Relaxed structures from a DFT study of these cases:
- bis(tert-butylimido)bis(dimethylamido)molybdenum adsorbed on amorphous Ta2O5 with 4.7 OH per nm²
- the reaction O-H* + Mo(NtBu)2(NMe2)2 → O-Mo(NtBu)2(NMe2)* + HNMe2 (Mo(NtBu)2(NMe2)2 = bis(tert-butylimido)bis(dimethylamido)molybdenum) on amorphous Ta2O5 with 4.7 OH per nm²
- the reaction O-H* + Mo(NtBu)2(NMe2)2 → O-Mo(NtBu)(NHtBu)(NMe2)2* (Mo(NtBu)2(NMe2)2 = bis(tert-butylimido)bis(dimethylamido)molybdenum) on amorphous Ta2O5 with 4.7 OH per nm²

They can include metastable forms and reference structures, such as a clean host or a free molecule. Learned potentials proposed many of the starting structures, and made any amorphous part.

A slab (C12H42MoN4O66Ta24), relaxed in r2SCAN+rVV10 with the first 49 atoms held:
149
Lattice="11.1278 0 0 -0.443 11.4116 0 0 0 35" pbc="T T F"
H 3.724 9.519 6
H 2.882 7.387 6.176
O 2.842 9.295 6.318
O 2.924 6.495 6.567
H 0.595 9.244 6.573
H 1.854 0.684 7.546
O 0.745 9.534 7.479
H 6.773 5.905 7.679
O 9.882 7.999 7.74
O 7.698 6.181 7.752
O 4.599 10.292 7.785
O 2.536 0.328 8.125
O 4.84 5.154 8.054
Ta 2.679 9.712 8.248
Ta 3.183 6.081 8.387
O 7.596 0.341 8.471
O 9.711 10.951 8.577
H 5.228 4.592 8.747
O 1.61 5.16 8.701
O 10.525 2.332 8.774
O 10.202 5.142 8.752
Ta 9.133 6.652 8.841
O 3.209 7.957 8.753
Ta 5.841 0.005 9.033
O 1.934 2.64 8.963
Ta 10.502 9.309 9.037
O 4.866 1.625 9.154
Ta 9.224 1.087 9.33
Ta 0.372 3.85 9.551
O 7.918 2.576 9.663
O 1.227 9.526 9.707
Ta 3.028 1.444 9.814
O 8.508 8.423 9.819
O 3.427 10.754 9.916
O -0.254 7.551 10.128
O 3.652 5.792 10.381
O 8.093 5.994 10.474
O 5.946 4.169 10.618
O 5.814 10.594 10.649
Ta 7.89 4.029 10.814
O 9.86 3.814 10.904
O 9.649 0.663 11.041
O 5.704 8.032 10.97
O 10.435 9.963 11.014
O 1.763 1.004 11.234
O 3.557 2.826 11.165
O 1.224 3.877 11.188
Ta 7.494 7.897 11.373
O 2.809 8.551 11.393
Ta 4.331 4.614 11.549
Ta 0.816 8.421 11.545
Ta 4.376 9.519 11.604
Ta -0.202 11.405 12.211
O 1.232 6.73 12.373
O 7.721 9.41 12.459
O 3.766 11.215 12.51
O -0.058 2.03 12.568
O 7.988 3.495 12.574
Ta 1.93 2.726 12.713
O 1.006 9.985 12.712
O 10.245 8.095 12.758
O 5.369 5.564 12.857
Ta 10.004 3.579 13.01
O 2.922 4.606 12.955
O 9.928 5.426 13.018
O 7.72 6.834 13.007
O 4.836 9.014 13.338
O 3.544 2.308 13.713
O 9.722 11.102 13.698
O 1.623 0.872 13.761
O 0.772 3.929 13.824
Ta 1.741 5.842 14.006
Ta 3.473 0.389 14.077
Ta 9.65 7.011 14.103
O 2.965 7.276 14.222
Ta 8.209 10.164 14.154
O 6.729 11.33 14.225
Ta 6.485 5.955 14.313
O 9.33 3.206 14.755
O 0.168 6.615 14.933
O 8.648 8.492 14.968
O 2.897 10.104 15.041
Ta 3.995 8.563 15.124
O 6.267 4.285 15.186
O 8.325 5.709 15.216
O 5.624 7.224 15.262
O 4.834 0.812 15.451
O 2.466 5.186 15.732
H 3.016 4.399 15.789
Ta 6.544 0.371 16.039
Ta 7.995 3.833 15.977
O 5.457 9.717 16.078
O 7.359 2.064 16.233
O 8.026 10.789 16.159
H 6.124 9.118 16.438
H 0.032 3.233 16.583
H -0.176 4.994 16.587
H 0.222 8.246 16.624
H 3.122 6.908 16.801
O 3.439 7.827 16.809
H 8.397 10.326 16.915
C 10.834 4.091 17.179
H 10.212 9.342 17.426
N 9.429 3.932 17.606
H 6.229 5.005 17.6
C -0.008 8.749 17.561
O 7.105 4.614 17.678
H 9.603 1.813 17.766
H 0.817 9.427 17.792
O 6.389 0.155 17.947
H 1.283 6.355 17.914
H 7.709 8.479 18.028
H 0.349 4.173 18.061
H 5.944 8.358 18.279
C 9.332 2.673 18.39
N 9.815 6.863 18.402
H 5.576 10.792 18.376
C -0.194 7.736 18.693
H 8.322 2.526 18.768
Mo 8.618 5.664 18.846
C 1.074 6.889 18.841
C 6.93 8.236 18.753
H 1.926 7.533 19.065
H 10.023 2.727 19.236
N 7.096 6.883 19.223
H 5.02 6.523 19.433
H 0.948 6.159 19.643
H 6.983 8.963 19.582
H 9.716 9.054 19.915
C 5.958 6.449 20.006
C 10.636 8.472 20.005
H 0.329 9.15 20.249
H 6.081 5.415 20.33
N 8.951 4.99 20.417
H 10.51 7.758 20.819
H 5.835 7.074 20.904
H 0.154 3.986 21.248
H 9.178 2.548 21.519
H 0.108 5.69 21.723
C 9.306 4.702 21.779
C 10.829 4.702 21.937
H 7.658 3.31 22.003
C 8.739 3.325 22.146
H 9.034 6.768 22.388
H 7.594 5.761 22.589
C 8.681 5.777 22.678
H -0.023 4.425 22.957
H 8.957 3.092 23.191
H 8.95 5.598 23.721

A slab (C12H42MoN4O66Ta24), relaxed in r2SCAN+rVV10 with the first 49 atoms held:
149
Lattice="11.1278 0 0 -0.443 11.4116 0 0 0 35" pbc="T T F"
H 3.724 9.519 6
H 2.882 7.387 6.176
O 2.842 9.295 6.318
O 2.924 6.495 6.567
H 0.595 9.244 6.573
H 1.854 0.684 7.546
O 0.745 9.534 7.479
H 6.773 5.905 7.679
O 9.882 7.999 7.74
O 7.698 6.181 7.752
O 4.599 10.292 7.785
O 2.536 0.328 8.125
O 4.84 5.154 8.054
Ta 2.679 9.712 8.248
Ta 3.183 6.081 8.387
O 7.596 0.341 8.471
O 9.711 10.951 8.577
H 5.228 4.592 8.747
O 1.61 5.16 8.701
O 10.525 2.332 8.774
O 10.202 5.142 8.752
Ta 9.133 6.652 8.841
O 3.209 7.957 8.753
Ta 5.841 0.005 9.033
O 1.934 2.64 8.963
Ta 10.502 9.309 9.037
O 4.866 1.625 9.154
Ta 9.224 1.087 9.33
Ta 0.372 3.85 9.551
O 7.918 2.576 9.663
O 1.227 9.526 9.707
Ta 3.028 1.444 9.814
O 8.508 8.423 9.819
O 3.427 10.754 9.916
O -0.254 7.551 10.128
O 3.652 5.792 10.381
O 8.093 5.994 10.474
O 5.946 4.169 10.618
O 5.814 10.594 10.649
Ta 7.89 4.029 10.814
O 9.86 3.814 10.904
O 9.649 0.663 11.041
O 5.704 8.032 10.97
O 10.435 9.963 11.014
O 1.763 1.004 11.234
O 3.557 2.826 11.165
O 1.224 3.877 11.188
Ta 7.494 7.897 11.373
O 2.809 8.551 11.393
Ta 0.815 8.434 11.542
Ta 4.334 4.617 11.55
Ta 4.345 9.573 11.665
Ta -0.21 11.403 12.208
O 1.232 6.764 12.417
O -0.038 2.03 12.538
O 7.714 9.404 12.476
O 8.018 3.537 12.594
Ta 1.976 2.676 12.707
O 10.206 8.093 12.708
O 0.96 9.954 12.745
O 3.684 11.119 12.698
Ta 10.066 3.597 12.95
O 5.394 5.492 12.887
O 2.948 4.558 12.967
O 9.997 5.434 12.987
O 7.719 6.813 13.004
O 4.889 8.924 13.337
O 1.6 0.828 13.678
O 9.701 11.121 13.692
O 3.534 2.242 13.776
O 0.811 3.906 13.819
Ta 1.765 5.82 13.988
Ta 9.674 7.016 14.08
O 3.166 7.042 14.188
Ta 8.216 10.139 14.164
Ta 3.372 0.361 14.321
Ta 6.544 5.893 14.311
O 6.742 11.304 14.263
O 9.441 3.124 14.728
O 0.174 6.672 14.915
O 8.692 8.475 14.987
O 2.996 9.941 15.012
Ta 4.103 8.431 15.113
O 6.345 4.21 15.236
O 8.38 5.642 15.16
O 5.749 7.154 15.314
H 0.473 1.696 15.4
H 0.258 10.628 15.417
O 4.86 0.763 15.621
Ta 8.071 3.711 15.857
O 2.232 5.292 15.865
H 1.828 2.677 15.987
Ta 6.584 0.292 16.102
O 5.492 9.629 16.096
C 1.191 1.819 16.21
O 8.083 10.735 16.187
O 7.445 1.991 16.306
N 2.022 0.594 16.353
H 1.5 4.966 16.397
C 0.679 10.825 16.406
H 2.989 6.787 16.659
O 3.389 7.681 16.732
H 6.054 9.095 16.668
H 1.234 9.943 16.723
H 8.405 10.186 16.906
H 0.617 2.018 17.121
H -0.145 11.011 17.104
O 8.651 4.235 17.595
H 8.85 5.155 17.789
H 5.464 3.59 17.946
H 3.253 4.564 17.971
O 6.06 11.394 17.987
Mo 2.839 0.855 18.277
H 5.156 11.158 18.321
H 9.962 1.172 18.507
N 3.712 2.581 18.468
H 1.86 3.594 18.479
H 5.728 1.967 18.614
H 2.266 8.484 18.596
H 4.723 8.546 18.624
C 5.119 2.864 18.692
C 2.917 3.785 18.663
N 3.44 10.919 18.801
H 10.595 2.748 19.005
N 1.414 0.902 19.268
C 10.279 1.769 19.365
C 2.215 8.951 19.58
C 4.709 8.989 19.621
H 5.265 3.308 19.686
H 3.03 4.156 19.691
H 1.304 9.543 19.654
H 5.611 9.583 19.775
C 3.444 9.839 19.794
H 10.205 10.48 19.811
H 9.412 1.911 20.012
C 0.277 1.074 20.142
H 2.186 8.166 20.341
H 4.7 8.177 20.352
C 10.47 11.127 20.649
H 1.043 2.927 20.97
C 3.428 10.462 21.192
H 0.108 10.629 21.244
C 0.71 1.951 21.324
H 2.523 11.056 21.33
H 4.293 11.115 21.328
H 9.582 11.265 21.27
H 1.53 1.482 21.87
H 10.999 2.093 22.008
H 3.457 9.682 21.956

A slab (C12H42MoN4O66Ta24), relaxed in r2SCAN+rVV10 with the first 49 atoms held:
149
Lattice="11.1278 0 0 -0.443 11.4116 0 0 0 35" pbc="T T F"
H 3.724 9.519 6
H 2.882 7.387 6.176
O 2.842 9.295 6.318
O 2.924 6.495 6.567
H 0.595 9.244 6.573
H 1.854 0.684 7.546
O 0.745 9.534 7.479
H 6.773 5.905 7.679
O 9.882 7.999 7.74
O 7.698 6.181 7.752
O 4.599 10.292 7.785
O 2.536 0.328 8.125
O 4.84 5.154 8.054
Ta 2.679 9.712 8.248
Ta 3.183 6.081 8.387
O 7.596 0.341 8.471
O 9.711 10.951 8.577
H 5.228 4.592 8.747
O 1.61 5.16 8.701
O 10.525 2.332 8.774
O 10.202 5.142 8.752
Ta 9.133 6.652 8.841
O 3.209 7.957 8.753
Ta 5.841 0.005 9.033
O 1.934 2.64 8.963
Ta 10.502 9.309 9.037
O 4.866 1.625 9.154
Ta 9.224 1.087 9.33
Ta 0.372 3.85 9.551
O 7.918 2.576 9.663
O 1.227 9.526 9.707
Ta 3.028 1.444 9.814
O 8.508 8.423 9.819
O 3.427 10.754 9.916
O -0.254 7.551 10.128
O 3.652 5.792 10.381
O 8.093 5.994 10.474
O 5.946 4.169 10.618
O 5.814 10.594 10.649
Ta 7.89 4.029 10.814
O 9.86 3.814 10.904
O 9.649 0.663 11.041
O 5.704 8.032 10.97
O 10.435 9.963 11.014
O 1.763 1.004 11.234
O 3.557 2.826 11.165
O 1.224 3.877 11.188
Ta 7.494 7.897 11.373
O 2.809 8.551 11.393
Ta 4.332 4.615 11.553
Ta 0.796 8.432 11.556
Ta 4.369 9.524 11.573
Ta -0.232 11.41 12.231
O 1.243 6.77 12.423
O -0.04 2.033 12.538
O 7.717 9.387 12.48
O 3.773 11.167 12.508
O 8.003 3.531 12.593
Ta 1.95 2.715 12.712
O 10.227 8.085 12.742
O 0.992 9.997 12.715
O 5.379 5.534 12.865
Ta 10.05 3.588 12.982
O 2.93 4.586 12.966
O 9.989 5.427 12.977
O 7.712 6.809 12.986
O 4.882 9 13.331
O 3.57 2.245 13.64
O 9.67 11.111 13.7
O 1.589 0.874 13.788
O 0.8 3.914 13.854
Ta 1.772 5.849 14.018
Ta 3.433 0.344 14.066
Ta 9.656 6.982 14.097
Ta 8.18 10.125 14.196
Ta 6.516 5.924 14.314
O 3.102 7.131 14.252
O 6.637 11.178 14.267
O 9.403 3.088 14.718
O 0.16 6.641 14.933
O 2.83 9.984 14.9
O 8.668 8.445 14.98
O 8.326 5.606 15.131
Ta 4.1 8.591 15.052
O 6.228 4.248 15.21
O 5.717 7.236 15.268
O 4.7 0.737 15.489
Ta 7.925 3.586 15.784
O 2.352 5.317 15.874
Ta 6.364 0.102 16.116
O 7.286 1.89 16.096
O 7.929 10.635 16.218
O 5.184 9.699 16.256
H 1.805 4.692 16.359
H 0.895 9.652 16.477
H 2.998 6.801 16.612
O 3.402 7.695 16.745
H 8.219 10.015 16.892
H 2.401 0.284 17.14
H 5.78 7.638 17.21
H 1.031 8.221 17.5
C 1.03 9.309 17.51
O 8.405 4.044 17.571
H 4.657 5.671 17.708
O 6.327 0.258 18.017
H 6.395 5.477 18.036
H 0.167 9.658 18.099
N 2.259 9.842 18.072
C 2.215 11.287 18.126
N 5.657 7.459 18.208
H 8.311 3.376 18.257
C 5.482 5.999 18.338
H 3.618 0.29 18.422
H 7.758 7.349 18.465
H 1.048 5.991 18.572
H 5.445 10.98 18.585
Mo 3.724 8.67 18.655
H 7.021 8.962 18.734
H 1.883 0.218 18.829
C 6.895 7.889 18.872
H 2.415 4.975 19.056
C 1.566 5.552 19.427
H 5.262 5.758 19.379
N 2.954 7.495 19.664
N 4.627 9.838 19.667
H 0.881 4.874 19.941
H 6.822 7.684 19.941
H 0.345 7.937 20.006
H 6.777 11.297 20.35
H 4.91 0.962 20.423
C 2.045 6.648 20.389
C 0.857 7.494 20.861
C 4.938 10.331 20.997
H 3.53 0.052 21.066
H 7.021 9.701 21.082
C 6.439 10.621 21.136
C 4.601 0.232 21.173
H 3.619 5.434 21.254
H 0.15 6.868 21.41
H 1.194 8.298 21.516
C 2.76 6.017 21.588
H 5.015 8.372 21.916
H 3.43 9.147 21.997
H 2.078 5.351 22.121
C 4.504 9.326 22.062
H 6.635 11.086 22.105
H 4.792 0.646 22.166
H 3.108 6.784 22.279
H 4.74 9.7 23.061

A slab (C12H42MoN4O66Ta24), relaxed in r2SCAN+rVV10 with the first 49 atoms held:
149
Lattice="11.1278 0 0 -0.443 11.4116 0 0 0 35" pbc="T T F"
H 3.724 9.519 6
H 2.882 7.387 6.176
O 2.842 9.295 6.318
O 2.924 6.495 6.567
H 0.595 9.244 6.573
H 1.854 0.684 7.546
O 0.745 9.534 7.479
H 6.773 5.905 7.679
O 9.882 7.999 7.74
O 7.698 6.181 7.752
O 4.599 10.292 7.785
O 2.536 0.328 8.125
O 4.84 5.154 8.054
Ta 2.679 9.712 8.248
Ta 3.183 6.081 8.387
O 7.596 0.341 8.471
O 9.711 10.951 8.577
H 5.228 4.592 8.747
O 1.61 5.16 8.701
O 10.525 2.332 8.774
O 10.202 5.142 8.752
Ta 9.133 6.652 8.841
O 3.209 7.957 8.753
Ta 5.841 0.005 9.033
O 1.934 2.64 8.963
Ta 10.502 9.309 9.037
O 4.866 1.625 9.154
Ta 9.224 1.087 9.33
Ta 0.372 3.85 9.551
O 7.918 2.576 9.663
O 1.227 9.526 9.707
Ta 3.028 1.444 9.814
O 8.508 8.423 9.819
O 3.427 10.754 9.916
O -0.254 7.551 10.128
O 3.652 5.792 10.381
O 8.093 5.994 10.474
O 5.946 4.169 10.618
O 5.814 10.594 10.649
Ta 7.89 4.029 10.814
O 9.86 3.814 10.904
O 9.649 0.663 11.041
O 5.704 8.032 10.97
O 10.435 9.963 11.014
O 1.763 1.004 11.234
O 3.557 2.826 11.165
O 1.224 3.877 11.188
Ta 7.494 7.897 11.373
O 2.809 8.551 11.393
Ta 4.329 4.603 11.549
Ta 0.814 8.424 11.541
Ta 4.374 9.523 11.607
Ta -0.196 11.402 12.212
O 1.228 6.738 12.377
O 7.721 9.413 12.458
O 3.772 11.231 12.513
O -0.046 2.023 12.562
O 7.982 3.502 12.572
Ta 1.929 2.731 12.719
O 10.231 8.093 12.732
O 1.003 9.98 12.717
O 2.91 4.621 12.95
O 5.383 5.442 12.927
Ta 10.007 3.567 12.991
O 9.933 5.419 13.01
O 7.688 6.834 13.008
O 4.822 9.025 13.343
O 3.549 2.336 13.72
O 9.731 11.101 13.705
O 1.644 0.876 13.757
O 0.769 3.927 13.829
Ta 1.744 5.856 14.006
Ta 3.501 0.417 14.085
Ta 9.659 7.005 14.087
O 2.972 7.28 14.23
Ta 8.218 10.156 14.151
O 6.743 11.33 14.228
Ta 6.489 5.944 14.353
O 9.346 3.112 14.705
O 0.161 6.607 14.945
O 8.67 8.486 14.966
Ta 3.997 8.58 15.142
O 2.916 10.136 15.055
O 8.342 5.722 15.163
O 5.635 7.257 15.248
O 4.879 0.855 15.443
O 6.353 4.351 15.411
O 2.427 5.182 15.747
H 3.022 4.426 15.796
Ta 6.589 0.412 16.039
Ta 8.138 3.851 16.002
H 0.882 2.332 16.125
O 5.446 9.739 16.107
O 8.011 10.757 16.158
O 7.453 2.072 16.27
H 10.687 4.494 16.432
H 6.14 9.148 16.424
H 10.787 0.242 16.606
H 2.395 1.669 16.783
H 3.065 6.924 16.807
O 3.4 7.836 16.806
O 9.861 4.423 16.927
H 8.464 10.395 16.923
C 1.473 2.206 17.035
H 0.683 10.889 17.238
H 1.745 3.189 17.418
C 0.252 0.078 17.506
H 0.468 6.644 17.524
H 6.641 5.969 17.929
H 8.41 6.189 17.9
O 6.381 0.181 17.95
C 0.687 1.425 18.093
H 5.699 3.712 18.124
N 7.77 4.169 18.107
H 10.346 10.932 18.239
H 2.235 5.051 18.343
C 7.595 5.624 18.35
H 5.498 10.821 18.313
N 10.638 2.176 18.471
C 0.42 7.063 18.53
H 6.757 2.389 18.644
H 1.147 7.877 18.591
C 6.612 3.465 18.68
H 10.547 7.471 18.689
Mo 9.822 3.651 18.979
H 2.439 0.629 19.088
C 1.549 1.21 19.341
C 2.142 5.438 19.359
H 7.579 5.822 19.428
N 10.878 4.946 19.473
H 2.882 6.232 19.489
C 0.734 5.993 19.584
H 6.476 3.77 19.722
H 1.857 2.172 19.753
H 0.983 0.672 20.105
H 8.691 1.129 20.059
H 2.357 4.636 20.067
N 8.979 3.114 20.667
C 8.475 1.778 20.906
C 0.623 6.592 20.992
H 7.387 1.777 21.064
H 1.35 7.398 21.113
H 10.751 7 21.153
H 9.205 4.962 21.622
H 0.815 5.829 21.748
H 8.939 1.354 21.809
C 8.728 3.997 21.785
H 7.652 4.161 21.943
H 9.125 3.561 22.713

A slab (C10H35MoN3O66Ta24), relaxed in r2SCAN+rVV10 with the first 49 atoms held:
139
Lattice="11.1278 0 0 -0.443 11.4116 0 0 0 35" pbc="T T F"
H 3.724 9.519 6
H 2.882 7.387 6.176
O 2.842 9.295 6.318
O 2.924 6.495 6.567
H 0.595 9.244 6.573
H 1.854 0.684 7.546
O 0.745 9.534 7.479
H 6.773 5.905 7.679
O 9.882 7.999 7.74
O 7.698 6.181 7.752
O 4.599 10.292 7.785
O 2.536 0.328 8.125
O 4.84 5.154 8.054
Ta 2.679 9.712 8.248
Ta 3.183 6.081 8.387
O 7.596 0.341 8.471
O 9.711 10.951 8.577
H 5.228 4.592 8.747
O 1.61 5.16 8.701
O 10.525 2.332 8.774
O 10.202 5.142 8.752
Ta 9.133 6.652 8.841
O 3.209 7.957 8.753
Ta 5.841 0.005 9.033
O 1.934 2.64 8.963
Ta 10.502 9.309 9.037
O 4.866 1.625 9.154
Ta 9.224 1.087 9.33
Ta 0.372 3.85 9.551
O 7.918 2.576 9.663
O 1.227 9.526 9.707
Ta 3.028 1.444 9.814
O 8.508 8.423 9.819
O 3.427 10.754 9.916
O -0.254 7.551 10.128
O 3.652 5.792 10.381
O 8.093 5.994 10.474
O 5.946 4.169 10.618
O 5.814 10.594 10.649
Ta 7.89 4.029 10.814
O 9.86 3.814 10.904
O 9.649 0.663 11.041
O 5.704 8.032 10.97
O 10.435 9.963 11.014
O 1.763 1.004 11.234
O 3.557 2.826 11.165
O 1.224 3.877 11.188
Ta 7.494 7.897 11.373
O 2.809 8.551 11.393
Ta 0.817 8.417 11.545
Ta 4.326 4.612 11.553
Ta 4.375 9.52 11.607
Ta -0.205 11.4 12.215
O 1.231 6.731 12.373
O 7.715 9.406 12.468
O 3.762 11.218 12.505
O -0.047 2.025 12.552
O 8.004 3.516 12.586
Ta 1.943 2.719 12.713
O 10.238 8.097 12.745
O 1.004 9.984 12.716
O 2.919 4.605 12.95
O 5.381 5.499 12.898
Ta 10.043 3.591 12.967
O 9.955 5.437 12.999
O 7.705 6.835 13.006
O 4.829 9.025 13.343
O 3.552 2.303 13.708
O 9.706 11.103 13.697
O 1.621 0.874 13.761
O 0.777 3.927 13.81
Ta 1.729 5.842 14.017
Ta 3.466 0.379 14.075
Ta 9.662 7.011 14.097
O 2.983 7.258 14.197
Ta 8.199 10.158 14.164
O 6.712 11.314 14.237
Ta 6.488 5.961 14.336
O 9.408 3.152 14.734
O 0.17 6.628 14.946
O 8.666 8.486 14.975
O 2.881 10.095 15.025
Ta 3.978 8.553 15.126
O 8.341 5.696 15.157
O 6.292 4.335 15.329
O 5.636 7.257 15.253
O 4.819 0.808 15.455
O 2.462 5.167 15.712
H 3.132 4.481 15.783
Ta 8.064 3.782 15.877
Ta 6.522 0.364 16.051
O 5.392 9.725 16.129
O 7.345 2.046 16.231
O 7.99 10.748 16.178
H 6.033 9.135 16.545
H 3.025 6.898 16.779
O 3.38 7.803 16.786
H 8.362 10.254 16.913
H 7.435 7.868 17.408
H 4.805 3.75 17.54
O 8.74 4.156 17.55
H 4.751 5.51 17.745
H 9.8 8.405 17.948
O 6.32 0.19 17.975
C 4.462 4.556 18.193
H 3.372 4.519 18.253
H 5.325 10.905 18.339
C 7.123 8.16 18.416
H 6.865 9.224 18.431
H 6.237 7.582 18.682
C 9.505 8.698 18.958
H 9.297 9.772 18.977
Mo 8.205 4.805 19.314
N 8.598 6.509 19.404
C 8.266 7.911 19.403
H 5.113 2.243 19.54
N 6.503 4.486 19.473
C 5.07 4.409 19.59
H 10.347 8.505 19.624
H 4.79 6.506 20.072
H 3.633 2.925 20.244
C 4.718 3.037 20.177
C 4.572 5.53 20.507
H 7.876 2.216 20.637
H 3.491 5.449 20.639
N 9.143 3.892 20.753
C 7.846 8.323 20.817
H 7.603 9.388 20.845
H 10.54 5.403 21.147
H 6.969 7.754 21.129
H 5.142 2.93 21.177
H 9.474 1.902 21.33
C 8.655 2.628 21.278
H 5.052 5.464 21.485
H 8.654 8.131 21.524
H -0.067 3.768 21.595
C 10.207 4.455 21.563
H 8.248 2.753 22.291
H 9.87 4.617 22.596

A slab (C10H35MoN3O66Ta24), relaxed in r2SCAN+rVV10 with the first 49 atoms held:
139
Lattice="11.1278 0 0 -0.443 11.4116 0 0 0 35" pbc="T T F"
H 3.724 9.519 6
H 2.882 7.387 6.176
O 2.842 9.295 6.318
O 2.924 6.495 6.567
H 0.595 9.244 6.573
H 1.854 0.684 7.546
O 0.745 9.534 7.479
H 6.773 5.905 7.679
O 9.882 7.999 7.74
O 7.698 6.181 7.752
O 4.599 10.292 7.785
O 2.536 0.328 8.125
O 4.84 5.154 8.054
Ta 2.679 9.712 8.248
Ta 3.183 6.081 8.387
O 7.596 0.341 8.471
O 9.711 10.951 8.577
H 5.228 4.592 8.747
O 1.61 5.16 8.701
O 10.525 2.332 8.774
O 10.202 5.142 8.752
Ta 9.133 6.652 8.841
O 3.209 7.957 8.753
Ta 5.841 0.005 9.033
O 1.934 2.64 8.963
Ta 10.502 9.309 9.037
O 4.866 1.625 9.154
Ta 9.224 1.087 9.33
Ta 0.372 3.85 9.551
O 7.918 2.576 9.663
O 1.227 9.526 9.707
Ta 3.028 1.444 9.814
O 8.508 8.423 9.819
O 3.427 10.754 9.916
O -0.254 7.551 10.128
O 3.652 5.792 10.381
O 8.093 5.994 10.474
O 5.946 4.169 10.618
O 5.814 10.594 10.649
Ta 7.89 4.029 10.814
O 9.86 3.814 10.904
O 9.649 0.663 11.041
O 5.704 8.032 10.97
O 10.435 9.963 11.014
O 1.763 1.004 11.234
O 3.557 2.826 11.165
O 1.224 3.877 11.188
Ta 7.494 7.897 11.373
O 2.809 8.551 11.393
Ta 0.808 8.432 11.543
Ta 4.329 4.613 11.554
Ta 4.377 9.512 11.608
Ta -0.21 11.407 12.216
O 1.217 6.764 12.403
O 7.701 9.412 12.463
O 3.764 11.204 12.507
O -0.04 2.032 12.555
O 8.01 3.509 12.586
Ta 1.953 2.717 12.716
O 10.196 8.1 12.709
O 0.993 9.986 12.723
O 5.373 5.504 12.899
Ta 10.043 3.594 12.97
O 2.92 4.593 12.951
O 9.958 5.433 12.991
O 7.684 6.83 13.003
O 4.822 8.999 13.341
O 3.568 2.279 13.682
O 9.698 11.112 13.693
O 1.618 0.872 13.769
O 0.793 3.925 13.84
Ta 1.743 5.839 14.008
Ta 3.462 0.365 14.074
Ta 9.648 7.02 14.08
O 3.083 7.136 14.21
Ta 8.194 10.156 14.157
O 6.693 11.298 14.238
Ta 6.477 5.959 14.345
O 9.411 3.155 14.74
O 0.149 6.672 14.908
O 8.652 8.49 14.97
O 2.884 10.058 14.992
O 8.333 5.688 15.149
Ta 3.99 8.529 15.137
O 6.283 4.325 15.317
O 5.652 7.252 15.299
O 4.802 0.775 15.468
O 2.311 5.288 15.827
Ta 8.051 3.777 15.872
Ta 6.517 0.351 16.05
O 5.393 9.694 16.14
O 7.335 2.033 16.213
O 7.986 10.748 16.171
H 1.793 4.637 16.308
H 6.065 9.102 16.5
H 2.891 6.925 16.741
O 3.276 7.823 16.755
H 4.557 3.412 16.938
H 8.35 10.256 16.912
O 8.717 4.139 17.556
H 7.765 7.846 17.608
H 4.564 5.81 17.738
H 3.138 3.03 17.926
C 4.23 3.087 17.926
O 6.351 0.15 17.976
H 4.631 2.093 18.125
H 5.401 10.828 18.333
H 6.173 7.611 18.356
C 7.15 8.083 18.482
H 7.014 9.168 18.545
H 3.091 5.487 18.659
C 4.182 5.476 18.702
C 4.689 4.07 19.009
N 6.131 4.074 19.04
H 9.83 8.069 19.063
Mo 7.809 4.491 19.258
H 4.504 6.18 19.472
N 8.069 6.173 19.655
C 7.834 7.589 19.764
C 9.192 8.284 19.922
H 9.056 9.365 19.999
H 7.373 1.721 20.087
H 3.111 3.589 20.408
C 4.203 3.605 20.387
H 4.571 2.6 20.6
N 8.489 3.396 20.715
H 9.698 7.933 20.822
C 7.97 2.056 20.936
H 5.987 7.361 20.873
C 6.947 7.867 20.98
H 8.8 1.352 21.066
H 6.769 8.94 21.083
H 4.559 4.282 21.166
H 9.691 4.86 21.611
H 7.351 2.02 21.843
C 9.33 3.852 21.804
H 10.194 3.187 21.921
H 7.429 7.505 21.89
H 8.776 3.849 22.754
